Relaxed surfaces of Rh2Sb (Pnma)

Miller indices refer to the conventional cell with roughly a = 5.7 Å, b = 4.2 Å, c = 7.9 Å. A slab's termination, or an adsorbate's site, needn't be the most stable one. Unless it was free, the lattice is the bulk crystal's, which may come from another functional.

A (100) slab (16 Rh and 8 Sb atoms), relaxed in RPBE:
24
Lattice="4.2409 0 0 0 8.0825 0 0 0 25.6118" pbc="T T F"
Rh 1.06 6.582 7.46
Sb 3.181 5.137 7.933
Sb 1.06 1.031 8.194
Rh 1.06 3.685 8.394
Rh 3.181 7.639 9.052
Rh 3.181 2.276 9.774
Rh 1.06 5.927 10.14
Rh 1.06 0.631 10.853
Sb 1.06 3.352 11.02
Sb 3.181 7.209 11.596
Rh 3.181 4.614 11.934
Rh 3.181 1.662 12.566
Rh 1.06 6.421 13.046
Rh 1.06 3.468 13.678
Sb 1.06 0.873 14.015
Sb 3.181 4.73 14.592
Rh 3.181 7.452 14.758
Rh 3.181 2.155 15.472
Rh 1.06 5.806 15.838
Rh 1.06 0.443 16.56
Rh 3.181 4.397 17.218
Sb 3.181 7.051 17.418
Sb 1.06 2.946 17.679
Rh 3.181 1.501 18.152

A (100) slab with H added as an adsorbate (1 H, 32 Rh and 16 Sb atoms), relaxed in RPBE with the first 34 atoms held:
49
Lattice="-8.4818 0 0 -4.2409 -8.0825 0 0 0 25.6118" pbc="T T F"
Rh -7.422 -1.501 6.21
Rh -3.181 -1.501 6.21
Sb -9.542 -2.946 6.683
Sb -5.301 -2.946 6.683
Sb -11.662 -7.051 6.944
Sb -7.422 -7.051 6.944
Rh -7.422 -4.397 7.144
Rh -3.181 -4.397 7.144
Rh -5.301 -0.443 7.802
Rh -1.06 -0.443 7.802
Rh -9.542 -5.806 8.524
Rh -5.301 -5.806 8.524
Rh -7.422 -2.155 8.89
Rh -3.181 -2.155 8.89
Rh -11.662 -7.452 9.603
Rh -7.422 -7.452 9.603
Sb -7.422 -4.73 9.77
Sb -3.181 -4.73 9.77
Sb -5.301 -0.873 10.346
Sb -1.06 -0.873 10.346
Rh -9.542 -3.468 10.684
Rh -5.301 -3.468 10.684
Rh -9.542 -6.421 11.316
Rh -5.301 -6.421 11.316
Rh -7.422 -1.662 11.796
Rh -3.181 -1.662 11.796
Rh -7.422 -4.614 12.428
Rh -3.181 -4.614 12.428
Sb -11.662 -7.209 12.765
Sb -7.422 -7.209 12.765
Sb -9.542 -3.352 13.342
Sb -5.301 -3.352 13.342
Rh -5.301 -0.631 13.508
Rh -1.06 -0.631 13.508
Rh -9.542 -5.928 14.205
Rh -5.301 -5.892 14.156
Rh -7.426 -2.273 14.589
Rh -3.176 -2.273 14.589
Rh -11.672 -7.632 15.305
Rh -7.412 -7.632 15.305
Rh -9.542 -3.695 15.96
Rh -5.301 -3.669 15.984
Sb -5.301 -1.023 16.168
Sb -1.06 -1.03 16.2
Sb -7.399 -5.142 16.476
Sb -3.203 -5.142 16.476
Rh -9.542 -6.571 16.877
Rh -5.301 -6.598 16.926
H -5.301 -6.804 18.505

A (100) slab with H added as an adsorbate (1 H, 32 Rh and 16 Sb atoms), relaxed in RPBE with the first 34 atoms held:
49
Lattice="-8.4818 0 0 -4.2409 -8.0825 0 0 0 25.6118" pbc="T T F"
Rh -7.422 -1.501 6.21
Rh -3.181 -1.501 6.21
Sb -9.542 -2.946 6.683
Sb -5.301 -2.946 6.683
Sb -11.662 -7.051 6.944
Sb -7.422 -7.051 6.944
Rh -7.422 -4.397 7.144
Rh -3.181 -4.397 7.144
Rh -5.301 -0.443 7.802
Rh -1.06 -0.443 7.802
Rh -9.542 -5.806 8.524
Rh -5.301 -5.806 8.524
Rh -7.422 -2.155 8.89
Rh -3.181 -2.155 8.89
Rh -11.662 -7.452 9.603
Rh -7.422 -7.452 9.603
Sb -7.422 -4.73 9.77
Sb -3.181 -4.73 9.77
Sb -5.301 -0.873 10.346
Sb -1.06 -0.873 10.346
Rh -9.542 -3.468 10.684
Rh -5.301 -3.468 10.684
Rh -9.542 -6.421 11.316
Rh -5.301 -6.421 11.316
Rh -7.422 -1.662 11.796
Rh -3.181 -1.662 11.796
Rh -7.422 -4.614 12.428
Rh -3.181 -4.614 12.428
Sb -11.662 -7.209 12.765
Sb -7.422 -7.209 12.765
Sb -9.542 -3.352 13.342
Sb -5.301 -3.352 13.342
Rh -5.301 -0.631 13.508
Rh -1.06 -0.631 13.508
Rh -9.542 -5.902 14.222
Rh -5.301 -5.887 14.217
Rh -7.384 -2.308 14.591
Rh -3.218 -2.308 14.591
Rh -11.677 -7.673 15.318
Rh -7.407 -7.673 15.318
Rh -9.542 -3.606 15.959
Rh -5.301 -3.69 16.116
Sb -7.477 -5.155 16.244
Sb -3.126 -5.155 16.244
Sb -5.301 -1.037 16.187
Sb -1.06 -0.971 16.196
Rh -9.542 -6.598 16.904
Rh -5.301 -6.445 16.969
H -5.301 -4.761 17.565

A (100) slab with H added as an adsorbate (1 H, 32 Rh and 16 Sb atoms), relaxed in RPBE with the first 34 atoms held:
49
Lattice="-8.4818 0 0 -4.2409 -8.0825 0 0 0 25.6118" pbc="T T F"
Rh -7.422 -1.501 6.21
Rh -3.181 -1.501 6.21
Sb -9.542 -2.946 6.683
Sb -5.301 -2.946 6.683
Sb -11.662 -7.051 6.944
Sb -7.422 -7.051 6.944
Rh -7.422 -4.397 7.144
Rh -3.181 -4.397 7.144
Rh -5.301 -0.443 7.802
Rh -1.06 -0.443 7.802
Rh -9.542 -5.806 8.524
Rh -5.301 -5.806 8.524
Rh -7.422 -2.155 8.89
Rh -3.181 -2.155 8.89
Rh -11.662 -7.452 9.603
Rh -7.422 -7.452 9.603
Sb -7.422 -4.73 9.77
Sb -3.181 -4.73 9.77
Sb -5.301 -0.873 10.346
Sb -1.06 -0.873 10.346
Rh -9.542 -3.468 10.684
Rh -5.301 -3.468 10.684
Rh -9.542 -6.421 11.316
Rh -5.301 -6.421 11.316
Rh -7.422 -1.662 11.796
Rh -3.181 -1.662 11.796
Rh -7.422 -4.614 12.428
Rh -3.181 -4.614 12.428
Sb -11.662 -7.209 12.765
Sb -7.422 -7.209 12.765
Sb -9.542 -3.352 13.342
Sb -5.301 -3.352 13.342
Rh -5.301 -0.631 13.508
Rh -1.06 -0.631 13.508
Rh -9.477 -5.913 14.213
Rh -5.366 -5.914 14.213
Rh -3.181 -2.231 14.543
Rh -7.422 -2.385 14.646
Rh -7.422 -7.671 15.291
Rh -11.663 -7.576 15.354
H -3.179 -3.398 15.802
Rh -9.743 -3.727 16.014
Rh -5.1 -3.727 16.014
Sb -7.422 -5 16.152
Sb -5.33 -1.036 16.158
Sb -1.032 -1.036 16.158
Rh -9.415 -6.578 16.889
Rh -5.428 -6.578 16.889
Sb -3.181 -5.372 17.005

A (100) slab with CH3 added as an adsorbate (1 C, 3 H, 32 Rh and 16 Sb atoms), relaxed in RPBE with the first 34 atoms held:
52
Lattice="-8.4818 0 0 -4.2409 -8.0825 0 0 0 25.6118" pbc="T T F"
Rh -7.422 -1.501 6.21
Rh -3.181 -1.501 6.21
Sb -9.542 -2.946 6.683
Sb -5.301 -2.946 6.683
Sb -11.662 -7.051 6.944
Sb -7.422 -7.051 6.944
Rh -7.422 -4.397 7.144
Rh -3.181 -4.397 7.144
Rh -5.301 -0.443 7.802
Rh -1.06 -0.443 7.802
Rh -9.542 -5.806 8.524
Rh -5.301 -5.806 8.524
Rh -7.422 -2.155 8.89
Rh -3.181 -2.155 8.89
Rh -11.662 -7.452 9.603
Rh -7.422 -7.452 9.603
Sb -7.422 -4.73 9.77
Sb -3.181 -4.73 9.77
Sb -5.301 -0.873 10.346
Sb -1.06 -0.873 10.346
Rh -9.542 -3.468 10.684
Rh -5.301 -3.468 10.684
Rh -9.542 -6.421 11.316
Rh -5.301 -6.421 11.316
Rh -7.422 -1.662 11.796
Rh -3.181 -1.662 11.796
Rh -7.422 -4.614 12.428
Rh -3.181 -4.614 12.428
Sb -11.662 -7.209 12.765
Sb -7.422 -7.209 12.765
Sb -9.542 -3.352 13.342
Sb -5.301 -3.352 13.342
Rh -5.301 -0.631 13.508
Rh -1.06 -0.631 13.508
Rh -9.541 -5.93 14.197
Rh -5.303 -5.892 14.19
Rh -7.424 -2.277 14.589
Rh -3.177 -2.278 14.588
Rh -11.688 -7.633 15.312
Rh -7.393 -7.638 15.311
Rh -9.54 -3.704 15.957
Rh -5.299 -3.652 15.987
Sb -5.3 -1.012 16.168
Sb -1.058 -1.039 16.18
Sb -7.381 -5.152 16.418
Sb -3.217 -5.15 16.424
Rh -9.539 -6.561 16.859
Rh -5.297 -6.615 17.03
C -5.256 -6.85 19.12
H -6.152 -7.405 19.429
H -4.355 -7.411 19.404
H -5.245 -5.861 19.598
